Relaxed crystal structures

Hg2AsCl2 (C2/m), relaxed in PBE:
{"group": "C2/m", "cell": {"a": 14.279, "b": 8.452, "c": 9.266, "beta": 99.65}, "sites": [["Hg", "4i", 0.2162, 0, 0.4871], ["Hg", "4i", 0.2766, 0, 0.9484], ["Hg", "8j", 0.0226, 0.2458, 0.7592], ["As", "4i", 0.039, 0, 0.3909], ["As", "4i", 0.4452, 0, 0.0886], ["Cl", "4i", 0.1115, 0, 0.0051], ["Cl", "4i", 0.3878, 0, 0.5281], ["Cl", "8j", 0.2266, 0.2227, 0.7384]]}

Cs2HgTe2 (Pbam), relaxed in PBE:
{"group": "Pbam", "cell": {"a": 11.089, "b": 8.96, "c": 5.187}, "sites": [["Hg", "2a", 0, 0, 0], ["Te", "4g", 0.0934, 0.2719, 0], ["Cs", "4h", 0.1673, 0.6145, 0.5]]}

Cs2Hg3I8 (Cm), relaxed in PBE:
{"group": "Cm", "cell": {"a": 7.677, "b": 22.782, "c": 8.315, "beta": 109.7}, "sites": [["Cs", "4b", 0.992, 0.1364, 0.46], ["Hg", "2a", 0.1615, 0, -0.0339], ["Hg", "4b", 0.3317, 0.1913, 0.0873], ["I", "4b", -0.0726, 0.1966, -0.0364], ["I", "4b", 0.4085, 0.0965, -0.0981], ["I", "4b", 0.4865, 0.1888, 0.4407], ["I", "2a", 0.8477, 0, 0.6834], ["I", "2a", 0.2237, 0, 0.3101]]}

CsHgAs (Cmcm), relaxed in PBE:
{"group": "Cmcm", "cell": {"a": 7.629, "b": 9.068, "c": 7.274}, "sites": [["Hg", "4a", 0, 0, 0], ["As", "4c", 0, 0.1958, 0.25], ["Cs", "4c", 0, 0.628, 0.25]]}

Rb2Hg3Te4 (Ibam), relaxed in PBE:
{"group": "Ibam", "cell": {"a": 7.141, "b": 12.672, "c": 15.598}, "sites": [["Rb", "8j", 0.2091, 0.3804, 0], ["Hg", "4a", 0, 0, 0.25], ["Hg", "8g", 0, 0.3253, 0.25], ["Te", "16k", 0.2226, 0.1315, 0.1364]]}
